Relaxed point defects in Hf3TiO8 (P-1)

Each is one defect in a periodic cell, named by the atoms that it adds and removes. Nearby atoms may have rearranged, and its site needn't be the most stable one. Unless it was free, the lattice is the bulk crystal's, which may come from another functional.

P in place of one Hf atom (Hf23O64PTi8, charge +1), loosely relaxed in r2SCAN:
96
Lattice="1.7164 -10.3785 -0.0074 -9.2295 -5.2284 0.0051 0.9972 -5.0406 -10.205" pbc="T T T"
Hf 0.173 -6.636 -10.053
Hf -3.223 -16.965 -9.988
Hf -4.055 -11.767 -9.992
Hf 0.993 -11.808 -9.96
O -4.842 -13.613 -9.381
O -5.67 -8.497 -9.375
O 0.222 -13.648 -9.299
O -0.672 -8.44 -9.276
O -8.118 -10.163 -9.061
O -7.191 -15.368 -8.985
O -2.13 -15.329 -8.958
O -3.012 -10.156 -8.977
O -7.527 -12.743 -8.867
O -2.535 -12.701 -8.861
O -6.69 -17.929 -8.767
O -3.393 -7.517 -8.845
O -5.385 -11.079 -8.597
O -4.487 -16.252 -8.549
O -0.282 -11.1 -8.498
O -1.146 -5.869 -8.53
Hf -3.652 -14.375 -7.88
Hf -4.524 -9.229 -7.879
Hf 0.513 -9.213 -7.865
Hf 1.409 -14.371 -7.841
Ti -2.648 -6.129 -7.471
Ti -5.997 -16.533 -7.416
Ti -6.878 -11.429 -7.441
Ti -1.772 -11.382 -7.355
O -5.335 -14.759 -6.763
O -6.22 -9.617 -6.779
O -0.258 -14.761 -6.707
O -1.16 -9.607 -6.716
O -2.546 -15.638 -6.361
O -2.999 -13.049 -6.384
O -3.429 -10.481 -6.382
O 1.671 -10.474 -6.38
O -4.014 -7.9 -6.36
O 1.093 -7.839 -6.418
O 0.799 -5.286 -6.415
O 1.969 -13.085 -6.195
O -5.788 -12.147 -6.11
O -1.671 -6.959 -6.094
O -4.97 -17.334 -6.044
O -0.712 -12.118 -5.988
Hf -6.604 -13.98 -5.338
Hf -1.469 -13.983 -5.29
Hf -7.377 -8.88 -5.331
Hf -2.451 -8.813 -5.324
Hf -4.087 -11.814 -4.914
Hf -4.974 -6.617 -4.921
Hf 0.021 -6.528 -4.922
Hf 1.026 -11.71 -4.757
O -4.874 -13.69 -4.155
O -0.765 -8.393 -4.16
O -5.753 -8.479 -4.132
O -1.44 -3.203 -4.025
O -7.477 -15.131 -3.925
O -7.654 -12.633 -3.903
O -2.571 -12.783 -3.81
O -3.11 -10.162 -3.845
O -8.219 -10.033 -3.838
O -3.461 -7.567 -3.842
O -3.996 -4.96 -3.837
O -5.366 -11.043 -3.521
O -0.364 -10.987 -3.48
O -1.231 -5.855 -3.464
O -8.308 -7.044 -3.351
O -6.23 -5.89 -3.34
Ti 0.266 -9.209 -2.886
Ti -3.725 -14.421 -2.837
Ti -4.711 -9.289 -2.799
Ti -0.575 -4.148 -2.649
Hf -7.011 -11.479 -2.367
Hf -2.005 -11.416 -2.328
Hf -2.893 -6.289 -2.317
P -7.54 -6.117 -2.265
O -5.377 -14.928 -1.809
O -6.227 -9.624 -1.692
O -1.196 -9.585 -1.662
O -2.143 -4.443 -1.65
O -7.254 -16.058 -1.363
O -3.186 -13.156 -1.379
O 1.051 -8.101 -1.375
O -4.033 -7.957 -1.365
O 0.685 -5.452 -1.261
O -4.449 -5.33 -1.251
O -3.554 -10.525 -1.238
O 0.004 -3.04 -1.192
O -6.838 -7.009 -1.138
O -5.881 -12.306 -0.94
O -0.853 -12.209 -0.893
O -1.709 -7.027 -0.872
Hf -6.623 -14.201 -0.278
Hf -7.549 -8.982 -0.259
Hf -2.47 -8.896 -0.216
Hf -3.356 -3.704 -0.188

P in place of one Hf atom (Hf23O64PTi8, charge -1), loosely relaxed in r2SCAN:
96
Lattice="1.7164 -10.3785 -0.0074 -9.2295 -5.2284 0.0051 0.9972 -5.0406 -10.205" pbc="T T T"
Hf -3.203 -16.955 -9.991
Hf -3.96 -11.702 -9.962
Hf 1 -11.736 -10.013
Hf 0.197 -6.619 -9.999
O -4.698 -13.694 -9.514
O -0.589 -8.483 -9.366
O 0.234 -13.63 -9.35
O -5.643 -8.473 -9.348
O -2.129 -15.325 -8.971
O -8.006 -10.178 -8.972
O -2.967 -10.117 -8.952
O -6.654 -17.986 -8.881
O -7.21 -15.562 -8.801
O -2.531 -12.705 -8.828
O -3.357 -7.506 -8.843
O -7.634 -12.653 -8.654
O -4.467 -16.277 -8.518
O -5.297 -11.131 -8.527
O -0.333 -11.073 -8.532
O -1.132 -5.894 -8.532
Hf 1.397 -14.401 -7.902
Hf -4.532 -9.216 -7.855
Hf 0.584 -9.195 -7.88
Hf -3.654 -14.433 -7.822
Ti -6.086 -16.551 -7.503
Ti -6.886 -11.394 -7.412
Ti -1.778 -11.325 -7.413
Ti -2.643 -6.152 -7.448
O -0.313 -14.763 -6.776
O -5.387 -14.734 -6.792
O -6.215 -9.582 -6.767
O -1.153 -9.568 -6.759
O -2.57 -15.66 -6.386
O 1.941 -13.042 -6.435
O -3.418 -10.476 -6.352
O -3.958 -7.89 -6.377
O 0.759 -5.277 -6.381
O -3.11 -13.096 -6.345
O 1.622 -10.454 -6.298
O 1.069 -7.909 -6.293
O -4.976 -17.329 -6.065
O -1.642 -6.956 -6.073
O -5.843 -12.15 -6.019
O -0.784 -12.14 -6.049
Hf -6.607 -14.046 -5.286
Hf -1.523 -14.014 -5.284
Hf -7.464 -8.827 -5.331
Hf -2.406 -8.818 -5.329
Hf -4.12 -11.817 -4.887
Hf 0.933 -11.822 -4.889
Hf -5.006 -6.629 -4.934
Hf 0.07 -6.599 -4.892
O -5.74 -8.515 -4.157
O -0.705 -8.494 -4.151
O -1.523 -3.307 -4.16
O -4.892 -13.689 -4.11
O -8.139 -10.173 -3.852
O -8.402 -7.545 -3.91
O -7.283 -15.372 -3.789
O -7.632 -12.783 -3.784
O -2.563 -12.743 -3.831
O -3.098 -10.153 -3.84
O -3.459 -7.601 -3.836
O -3.988 -4.976 -3.841
O -0.308 -11.041 -3.452
O -1.228 -5.895 -3.517
O -5.361 -11.018 -3.431
O -6.213 -5.897 -3.442
Ti -4.616 -9.25 -2.852
Ti -3.855 -14.505 -2.774
Ti 0.336 -9.257 -2.788
Ti -0.476 -4.098 -2.665
Hf -7.953 -6.276 -2.367
Hf -2.853 -6.237 -2.371
Hf -7.102 -11.425 -2.323
Hf -1.989 -11.433 -2.33
O -5.351 -14.841 -1.651
O -1.206 -9.538 -1.701
O -2.094 -4.36 -1.713
O -6.235 -9.52 -1.639
O 0.013 -2.623 -1.531
O -3.171 -13.13 -1.371
O -4.014 -7.931 -1.39
O 1.022 -7.942 -1.353
O 0.472 -5.411 -1.392
O -3.538 -10.496 -1.25
O 1.517 -10.472 -1.23
O -4.398 -5.308 -1.231
O -5.912 -12.197 -0.884
O -6.703 -7.158 -0.904
O -0.877 -12.162 -0.838
O -1.77 -6.972 -0.841
P -6.943 -8.745 -0.379
Hf -6.658 -14.099 -0.219
Hf -2.47 -8.877 -0.224
Hf -3.32 -3.668 -0.214

P in place of one Hf atom (Hf23O64PTi8, charge -2, atomic moments summing to 0.9 μB), loosely relaxed in r2SCAN:
96
Lattice="1.7164 -10.3785 -0.0074 -9.2295 -5.2284 0.0051 0.9972 -5.0406 -10.205" pbc="T T T"
Hf -3.206 -16.954 -9.972
Hf -4.051 -11.76 -9.954
Hf 1.001 -11.773 -9.972
Hf 0.152 -6.561 -9.992
O 0.259 -13.651 -9.324
O -4.816 -13.645 -9.276
O -5.641 -8.477 -9.344
O -0.617 -8.439 -9.331
O -2.138 -15.319 -8.965
O -7.986 -10.172 -8.981
O -2.953 -10.134 -8.979
O -6.636 -17.956 -8.938
O -7.149 -15.384 -8.876
O -3.342 -7.509 -8.864
O -7.542 -12.74 -8.804
O -2.486 -12.694 -8.818
O -4.464 -16.303 -8.504
O -0.275 -11.07 -8.502
O -5.328 -11.047 -8.48
O -1.144 -5.871 -8.546
Hf -4.453 -9.204 -7.897
Hf -3.685 -14.451 -7.836
Hf 1.459 -14.365 -7.827
Hf 0.513 -9.189 -7.839
Ti -6.137 -16.589 -7.425
Ti -6.94 -11.415 -7.397
Ti -1.816 -11.363 -7.416
Ti -2.62 -6.148 -7.433
O -0.278 -14.747 -6.756
O -1.178 -9.561 -6.751
O -6.152 -9.536 -6.674
O -5.314 -14.899 -6.643
O 1.849 -12.783 -6.595
O 0.721 -5.415 -6.528
O -2.522 -15.67 -6.366
O -3.118 -13.091 -6.375
O -3.414 -10.477 -6.379
O -3.902 -7.868 -6.4
O 1.116 -7.862 -6.373
O 1.58 -10.368 -6.318
O -5.823 -12.174 -6.069
O -6.601 -7.144 -6.071
O -1.619 -6.942 -6.073
O -0.823 -12.119 -6.048
P -6.867 -8.689 -5.48
Hf -6.598 -14.038 -5.283
Hf -1.56 -14.007 -5.317
Hf -2.403 -8.816 -5.301
Hf -4.116 -11.816 -4.907
Hf 0.97 -11.83 -4.909
Hf -4.903 -6.595 -4.887
Hf 0.1 -6.552 -4.9
O -5.654 -8.542 -4.382
O -0.691 -8.449 -4.156
O -1.586 -3.291 -4.204
O -4.862 -13.708 -4.146
O -3.072 -10.178 -3.866
O -7.263 -15.378 -3.819
O -7.606 -12.803 -3.837
O -2.563 -12.748 -3.845
O -3.419 -7.55 -3.823
O -3.986 -4.95 -3.826
O -8.257 -10.291 -3.689
O -8.644 -7.599 -3.67
O -1.279 -5.814 -3.561
O -5.373 -11.107 -3.491
O -0.317 -11.014 -3.49
O -6.215 -5.931 -3.466
Ti -0.451 -4.052 -2.879
Ti -3.848 -14.484 -2.783
Ti 0.343 -9.267 -2.815
Ti -4.659 -9.338 -2.74
Hf -7.06 -11.435 -2.364
Hf -1.995 -11.414 -2.366
Hf -7.912 -6.286 -2.32
Hf -2.844 -6.21 -2.324
O -5.365 -14.772 -1.708
O -6.256 -9.565 -1.67
O -1.196 -9.538 -1.707
O -2.042 -4.355 -1.703
O -3.153 -13.12 -1.392
O 1.024 -7.929 -1.393
O 1.503 -10.485 -1.256
O -4.003 -7.885 -1.276
O 0.182 -2.744 -1.275
O -3.523 -10.492 -1.239
O -4.406 -5.293 -1.237
O 0.676 -5.311 -1.144
O -5.886 -12.203 -0.881
O -0.84 -12.164 -0.895
O -1.683 -6.985 -0.878
O -6.757 -7.011 -0.833
Hf -3.302 -3.674 -0.261
Hf -6.647 -14.086 -0.246
Hf -7.505 -8.917 -0.197
Hf -2.46 -8.86 -0.211

P in place of one Hf atom (Hf23O64PTi8, atomic moments summing to 0.7 μB), loosely relaxed in r2SCAN:
96
Lattice="1.7164 -10.3785 -0.0074 -9.2295 -5.2284 0.0051 0.9972 -5.0406 -10.205" pbc="T T T"
Hf 0.177 -6.546 -10.058
Hf -3.226 -16.961 -9.968
Hf -3.984 -11.753 -9.953
Hf 0.98 -11.752 -9.986
O -4.832 -13.596 -9.375
O 0.237 -13.638 -9.337
O -5.67 -8.487 -9.346
O -0.644 -8.439 -9.297
O -7.187 -15.349 -8.978
O -2.146 -15.317 -8.968
O -2.985 -10.137 -8.967
O -6.687 -17.924 -8.851
O -7.525 -12.717 -8.855
O -8.004 -10.169 -8.927
O -2.509 -12.692 -8.829
O -3.385 -7.506 -8.825
O -4.497 -16.27 -8.525
O -5.328 -11.089 -8.542
O -0.279 -11.074 -8.496
O -1.127 -5.872 -8.525
Hf -3.691 -14.392 -7.886
Hf 1.401 -14.38 -7.86
Hf -4.534 -9.223 -7.856
Hf 0.521 -9.185 -7.862
Ti -2.634 -6.148 -7.453
Ti -6.029 -16.57 -7.378
Ti -6.868 -11.366 -7.412
Ti -1.779 -11.347 -7.374
O -0.298 -14.751 -6.764
O -5.355 -14.788 -6.747
O -6.22 -9.602 -6.742
O -1.162 -9.579 -6.733
O -2.547 -15.679 -6.383
O -3.092 -13.086 -6.37
O 1.979 -13.032 -6.389
O -3.414 -10.491 -6.365
O 1.643 -10.476 -6.382
O 1.103 -7.857 -6.388
O 0.755 -5.269 -6.351
O -3.98 -7.911 -6.34
O -5.815 -12.158 -6.05
O -1.653 -6.952 -6.067
O -4.973 -17.327 -6.008
O -0.773 -12.132 -6.022
Hf -6.615 -14.042 -5.299
Hf -1.526 -14.008 -5.338
Hf -2.394 -8.829 -5.277
Hf -7.48 -8.855 -5.248
Hf -4.932 -6.675 -4.95
Hf -4.115 -11.817 -4.911
Hf 0.061 -6.623 -4.879
Hf 1.001 -11.808 -4.801
O -4.865 -13.74 -4.117
O -5.724 -8.516 -4.146
O -0.695 -8.481 -4.146
O -1.597 -3.284 -4.13
O -7.361 -15.324 -3.89
O -4.02 -4.965 -3.855
O -7.601 -12.781 -3.831
O -2.596 -12.796 -3.793
O -8.13 -10.229 -3.82
O -3.109 -10.174 -3.839
O -8.521 -7.726 -3.779
O -3.411 -7.545 -3.835
O -5.349 -11.08 -3.455
O -1.176 -5.828 -3.471
O -0.328 -11.055 -3.438
O -6.204 -5.943 -3.318
Ti -3.653 -14.344 -2.829
Ti -4.729 -9.309 -2.761
Ti 0.409 -9.323 -2.768
Ti -0.462 -4.005 -2.778
Hf -7.051 -11.47 -2.345
Hf -2.003 -11.392 -2.327
Hf -2.828 -6.22 -2.34
P -7.279 -5.998 -2.192
O -5.355 -14.897 -1.684
O -6.255 -9.575 -1.679
O -1.231 -9.541 -1.699
O -2.094 -4.344 -1.71
O -3.175 -13.128 -1.374
O -4.037 -7.928 -1.356
O 1.005 -7.887 -1.365
O -4.41 -5.296 -1.253
O -3.566 -10.505 -1.235
O 1.42 -10.381 -1.2
O 0.657 -5.319 -1.245
O 0.056 -2.86 -1.239
O -6.796 -6.909 -1.029
O -5.88 -12.268 -0.914
O -0.891 -12.157 -0.842
O -1.739 -6.97 -0.845
Hf -6.724 -14.085 -0.196
Hf -7.581 -8.919 -0.226
Hf -2.473 -8.88 -0.23
Hf -3.295 -3.678 -0.209

P in place of one Hf atom (Hf23O64PTi8, charge +1), relaxed in HSE06:
96
Lattice="1.7164 -10.3785 -0.0074 -9.2295 -5.2284 0.0051 0.9972 -5.0406 -10.205" pbc="T T T"
Hf 0.178 -6.645 -10.057
Hf -3.224 -16.969 -9.985
Hf -4.05 -11.771 -9.992
Hf 0.988 -11.809 -9.954
O -4.845 -13.606 -9.379
O -5.678 -8.486 -9.366
O 0.214 -13.64 -9.289
O -0.677 -8.432 -9.269
O -8.133 -10.157 -9.073
O -7.208 -15.36 -8.987
O -2.141 -15.324 -8.958
O -3.025 -10.151 -8.98
O -7.531 -12.736 -8.864
O -2.539 -12.694 -8.859
O -6.705 -17.919 -8.755
O -3.398 -7.512 -8.843
O -4.496 -16.243 -8.55
O -5.387 -11.074 -8.601
O -0.29 -11.092 -8.493
O -1.155 -5.859 -8.53
Hf -3.652 -14.372 -7.884
Hf -4.524 -9.226 -7.883
Hf 0.51 -9.21 -7.865
Hf 1.41 -14.367 -7.842
Ti -2.624 -6.121 -7.467
Ti -5.977 -16.524 -7.406
Ti -6.852 -11.428 -7.44
Ti -1.748 -11.378 -7.34
O -5.328 -14.772 -6.755
O -6.212 -9.636 -6.777
O -0.249 -14.775 -6.697
O -1.153 -9.623 -6.703
O -2.53 -15.644 -6.365
O -2.994 -13.056 -6.381
O -3.411 -10.49 -6.385
O 1.688 -10.479 -6.38
O 1.098 -7.846 -6.417
O 0.816 -5.295 -6.425
O -4.019 -7.918 -6.349
O 1.97 -13.098 -6.18
O -4.965 -17.343 -6.057
O -5.782 -12.158 -6.123
O -1.669 -6.97 -6.109
O -0.707 -12.128 -5.992
Hf -6.61 -13.98 -5.338
Hf -1.473 -13.986 -5.29
Hf -7.375 -8.889 -5.337
Hf -2.456 -8.815 -5.323
Hf -4.084 -11.813 -4.916
Hf -4.972 -6.619 -4.924
Hf 0.022 -6.524 -4.929
Hf 1.034 -11.706 -4.751
O -4.877 -13.681 -4.145
O -5.756 -8.474 -4.124
O -0.773 -8.379 -4.149
O -1.443 -3.192 -4.007
O -7.514 -15.108 -3.931
O -7.652 -12.615 -3.915
O -2.576 -12.778 -3.817
O -3.126 -10.158 -3.841
O -8.236 -10.022 -3.842
O -3.462 -7.557 -3.849
O -4.018 -4.953 -3.837
O -5.372 -11.027 -3.533
O -0.375 -10.973 -3.488
O -1.236 -5.84 -3.473
O -8.31 -7.005 -3.342
O -6.23 -5.88 -3.332
Ti 0.238 -9.208 -2.892
Ti -3.741 -14.424 -2.847
Ti -4.733 -9.296 -2.807
Ti -0.592 -4.151 -2.658
Hf -7.009 -11.483 -2.368
Hf -2.006 -11.424 -2.325
Hf -2.891 -6.294 -2.315
P -7.536 -6.106 -2.254
O -5.366 -14.931 -1.803
O -6.222 -9.632 -1.694
O -1.195 -9.598 -1.66
O -2.135 -4.454 -1.646
O -3.181 -13.168 -1.382
O 1.054 -8.11 -1.384
O -4.025 -7.966 -1.37
O -7.227 -16.063 -1.348
O 0.697 -5.458 -1.257
O -3.542 -10.537 -1.235
O -6.833 -7.008 -1.151
O -4.431 -5.341 -1.249
O 0.005 -3.054 -1.193
O -5.875 -12.313 -0.95
O -0.848 -12.221 -0.9
O -1.704 -7.037 -0.879
Hf -6.622 -14.2 -0.283
Hf -7.55 -8.983 -0.261
Hf -2.469 -8.898 -0.22
Hf -3.357 -3.705 -0.192

P in place of one Hf atom (Hf23O64PTi8, atomic moments summing to 0.9 μB), loosely relaxed in HSE06:
96
Lattice="1.7164 -10.3785 -0.0074 -9.2295 -5.2284 0.0051 0.9972 -5.0406 -10.205" pbc="T T T"
Hf 0.186 -6.645 -10.054
Hf -3.208 -16.971 -9.997
Hf -4.045 -11.761 -9.99
Hf 0.989 -11.809 -9.952
O -4.838 -13.603 -9.382
O -5.675 -8.482 -9.365
O 0.211 -13.641 -9.289
O -0.674 -8.428 -9.259
O -8.129 -10.155 -9.06
O -7.211 -15.358 -8.993
O -2.135 -15.321 -8.973
O -3.026 -10.137 -8.979
O -7.521 -12.739 -8.864
O -2.538 -12.689 -8.861
O -3.395 -7.504 -8.808
O -6.715 -17.916 -8.747
O -4.499 -16.242 -8.557
O -5.39 -11.06 -8.614
O -0.29 -11.093 -8.493
O -1.154 -5.856 -8.521
Hf -3.65 -14.377 -7.889
Hf -4.523 -9.218 -7.879
Hf 0.514 -9.213 -7.86
Hf 1.406 -14.361 -7.835
Ti -6.865 -11.417 -7.457
Ti -2.628 -6.119 -7.461
Ti -5.973 -16.516 -7.408
Ti -1.751 -11.384 -7.33
O -5.343 -14.757 -6.788
O -6.223 -9.617 -6.79
O -0.256 -14.772 -6.694
O -1.149 -9.627 -6.697
O -2.55 -15.649 -6.389
O -2.986 -13.059 -6.394
O -3.41 -10.496 -6.39
O 1.687 -10.484 -6.383
O 1.08 -7.838 -6.42
O 0.809 -5.288 -6.423
O -4.024 -7.931 -6.328
O 1.964 -13.1 -6.176
O -5.799 -12.132 -6.157
O -4.969 -17.329 -6.053
O -1.682 -6.968 -6.095
O -0.705 -12.128 -5.992
Hf -6.597 -13.966 -5.336
Hf -1.487 -14.002 -5.275
Hf -7.376 -8.878 -5.342
Hf -2.46 -8.831 -5.318
Hf -4.096 -11.84 -4.914
Hf -4.967 -6.622 -4.908
Hf 0.026 -6.526 -4.93
Hf 1.031 -11.706 -4.755
O -4.917 -13.628 -4.231
O -5.757 -8.483 -4.131
O -0.77 -8.388 -4.149
O -1.44 -3.203 -4.01
O -7.528 -15.104 -3.941
O -7.649 -12.6 -3.923
O -3.913 -5.038 -3.879
O -2.559 -12.773 -3.826
O -3.121 -10.172 -3.84
O -8.229 -10.013 -3.846
O -3.468 -7.608 -3.823
O -5.37 -11.012 -3.537
O -0.376 -10.985 -3.48
O -1.204 -5.859 -3.448
O -8.332 -7.009 -3.339
O -6.231 -5.928 -3.331
Ti 0.235 -9.225 -2.888
Ti -3.726 -14.454 -2.824
Ti -4.713 -9.29 -2.814
Ti -0.587 -4.155 -2.659
Hf -6.996 -11.483 -2.373
Hf -2.02 -11.435 -2.315
Hf -2.895 -6.287 -2.325
P -7.535 -6.118 -2.255
O -5.402 -14.967 -1.779
O -6.216 -9.632 -1.697
O -1.201 -9.602 -1.656
O -2.128 -4.45 -1.646
O 1.057 -8.124 -1.385
O -4.029 -7.948 -1.363
O -7.263 -16.088 -1.342
O -3.142 -13.08 -1.296
O 0.712 -5.469 -1.255
O -3.558 -10.505 -1.246
O -4.412 -5.337 -1.232
O 0.012 -3.07 -1.185
O -6.843 -7.024 -1.146
O -5.871 -12.322 -0.957
O -0.811 -12.213 -0.909
O -1.696 -7.034 -0.881
Hf -6.618 -14.217 -0.292
Hf -7.537 -8.988 -0.265
Hf -2.475 -8.885 -0.228
Hf -3.353 -3.691 -0.197

P in place of one Hf atom (Hf23O64PTi8, charge -1), loosely relaxed in HSE06:
96
Lattice="1.7164 -10.3785 -0.0074 -9.2295 -5.2284 0.0051 0.9972 -5.0406 -10.205" pbc="T T T"
Hf 0.179 -6.54 -10.081
Hf -3.22 -16.971 -9.955
Hf -3.975 -11.75 -9.958
Hf 0.998 -11.735 -10.002
O -4.816 -13.608 -9.351
O 0.246 -13.622 -9.344
O -5.674 -8.472 -9.316
O -0.639 -8.418 -9.295
O -7.188 -15.329 -8.989
O -2.149 -15.314 -8.967
O -2.98 -10.123 -8.95
O -6.682 -17.914 -8.873
O -7.521 -12.702 -8.857
O -7.986 -10.171 -8.938
O -2.494 -12.691 -8.818
O -3.38 -7.498 -8.811
O -4.492 -16.277 -8.503
O -5.308 -11.087 -8.514
O -0.279 -11.056 -8.507
O -1.128 -5.858 -8.535
Hf -3.685 -14.402 -7.876
Hf 1.414 -14.376 -7.886
Hf -4.519 -9.212 -7.851
Hf 0.53 -9.178 -7.878
Ti -2.602 -6.126 -7.453
Ti -6.012 -16.575 -7.361
Ti -6.834 -11.345 -7.427
Ti -1.763 -11.324 -7.394
O -0.289 -14.751 -6.769
O -5.353 -14.812 -6.733
O -6.212 -9.613 -6.745
O -1.152 -9.583 -6.731
O -2.528 -15.695 -6.374
O -3.118 -13.106 -6.354
O 1.994 -13.025 -6.431
O -3.388 -10.503 -6.359
O 1.655 -10.493 -6.401
O 1.092 -7.876 -6.383
O 0.764 -5.27 -6.359
O -3.99 -7.938 -6.31
O -5.827 -12.166 -6.063
O -0.787 -12.137 -6.055
O -1.652 -6.953 -6.088
O -4.982 -17.33 -5.985
Hf -6.633 -14.046 -5.301
Hf -1.549 -14.012 -5.335
Hf -7.49 -8.866 -5.256
Hf -2.394 -8.825 -5.268
Hf -4.123 -11.819 -4.916
Hf -4.933 -6.662 -4.912
Hf 0.071 -6.63 -4.881
Hf 0.955 -11.819 -4.826
O -4.888 -13.753 -4.103
O -5.736 -8.512 -4.122
O -0.712 -8.453 -4.129
O -1.676 -3.259 -4.105
O -7.467 -15.305 -3.934
O -8.629 -7.835 -3.862
O -7.593 -12.773 -3.843
O -2.632 -12.783 -3.804
O -8.119 -10.247 -3.823
O -3.134 -10.163 -3.835
O -3.406 -7.53 -3.832
O -4.005 -4.938 -3.847
O -5.351 -11.073 -3.456
O -1.173 -5.789 -3.495
O -0.363 -11.053 -3.445
O -6.072 -5.924 -3.241
Ti -3.716 -14.391 -2.816
Ti 0.382 -9.355 -2.753
Ti -4.742 -9.315 -2.766
Ti -0.474 -3.997 -2.813
Hf -7.057 -11.466 -2.346
Hf -2.029 -11.411 -2.329
Hf -2.813 -6.207 -2.338
P -7.336 -6.073 -2.198
O -6.234 -9.584 -1.679
O -1.266 -9.55 -1.716
O -2.067 -4.338 -1.709
O -5.309 -14.919 -1.63
O -3.167 -13.151 -1.368
O -4.012 -7.945 -1.351
O 1.018 -7.849 -1.379
O 0.674 -5.297 -1.252
O -3.568 -10.525 -1.225
O 1.292 -10.3 -1.174
O -4.341 -5.306 -1.22
O 0.063 -2.849 -1.249
O -6.695 -6.929 -0.967
O -5.866 -12.27 -0.919
O -0.892 -12.164 -0.855
O -1.719 -6.976 -0.86
Hf -6.709 -14.085 -0.225
Hf -7.56 -8.888 -0.24
Hf -2.467 -8.882 -0.234
Hf -3.287 -3.683 -0.214

Co in place of one Hf atom (CoHf23O64Ti8, charge -1), loosely relaxed in r2SCAN:
96
Lattice="1.7164 -10.3785 -0.0074 -9.2295 -5.2284 0.0051 0.9972 -5.0406 -10.205" pbc="T T T"
Hf -3.199 -16.948 -9.988
Hf 1.002 -11.759 -9.999
Hf -4.06 -11.741 -9.951
Hf 0.143 -6.552 -9.997
O -4.814 -13.645 -9.318
O 0.259 -13.635 -9.329
O -5.681 -8.456 -9.341
O -0.632 -8.443 -9.334
O -7.175 -15.358 -8.998
O -2.144 -15.311 -8.963
O -8.034 -10.141 -9.024
O -3.017 -10.113 -8.949
O -6.686 -17.907 -8.806
O -7.573 -12.737 -8.846
O -2.501 -12.688 -8.841
O -3.381 -7.499 -8.832
O -1.177 -5.868 -8.565
O -4.457 -16.303 -8.486
O -5.349 -11.051 -8.475
O -0.291 -11.069 -8.532
Hf -3.673 -14.412 -7.853
Hf 0.536 -9.203 -7.881
Hf 1.45 -14.406 -7.826
Hf -4.595 -9.207 -7.826
Ti -2.652 -6.148 -7.452
Ti -6.001 -16.633 -7.395
Ti -1.805 -11.347 -7.422
Ti -6.892 -11.291 -7.329
O -0.297 -14.762 -6.756
O -1.167 -9.59 -6.753
O -5.338 -14.829 -6.719
O -6.337 -9.556 -6.652
O 0.641 -5.521 -6.596
O -2.555 -15.672 -6.365
O -3.086 -13.074 -6.374
O -3.424 -10.483 -6.365
O 1.647 -10.55 -6.415
O 2.061 -13.161 -6.299
O 1.093 -7.987 -6.329
O -3.983 -7.908 -6.345
O -0.749 -12.156 -6.079
O -1.666 -6.963 -6.072
O -4.974 -17.38 -5.996
O -5.838 -12.172 -6.021
Hf -6.584 -14.066 -5.304
Hf -1.546 -14.018 -5.318
Hf -2.417 -8.834 -5.312
Co -7.355 -8.563 -5.176
Hf 0.101 -6.601 -4.956
Hf 0.986 -11.853 -4.923
Hf -4.114 -11.811 -4.902
Hf -4.943 -6.634 -4.889
O -0.7 -8.488 -4.165
O -1.541 -3.292 -4.152
O -4.868 -13.694 -4.144
O -5.744 -8.505 -4.149
O -8.146 -10.136 -3.992
O -7.269 -15.408 -3.868
O -7.618 -12.79 -3.816
O -2.563 -12.759 -3.839
O -3.095 -10.164 -3.844
O -8.38 -7.616 -3.836
O -3.426 -7.573 -3.818
O -3.943 -4.971 -3.835
O -0.291 -11.056 -3.483
O -1.139 -5.867 -3.475
O -5.335 -11.066 -3.439
O -6.187 -5.876 -3.441
Ti -0.448 -4.106 -2.86
Ti -3.833 -14.474 -2.79
Ti -4.729 -9.269 -2.801
Ti 0.33 -9.277 -2.815
Hf -7.051 -11.42 -2.377
Hf -1.996 -11.423 -2.357
Hf -7.889 -6.258 -2.34
Hf -2.842 -6.224 -2.334
O -5.379 -14.751 -1.707
O -6.253 -9.543 -1.701
O -1.189 -9.545 -1.712
O -2.042 -4.369 -1.707
O -3.169 -13.129 -1.373
O 1.014 -7.907 -1.359
O 0.172 -2.712 -1.392
O 1.506 -10.477 -1.287
O -4.018 -7.928 -1.346
O 0.645 -5.275 -1.292
O -3.516 -10.503 -1.234
O -4.39 -5.314 -1.232
O -5.921 -12.169 -0.877
O -0.86 -12.18 -0.887
O -1.707 -6.989 -0.868
O -6.768 -6.978 -0.837
Hf -6.663 -14.081 -0.255
Hf -7.527 -8.877 -0.214
Hf -2.458 -8.872 -0.214
Hf -3.321 -3.692 -0.231
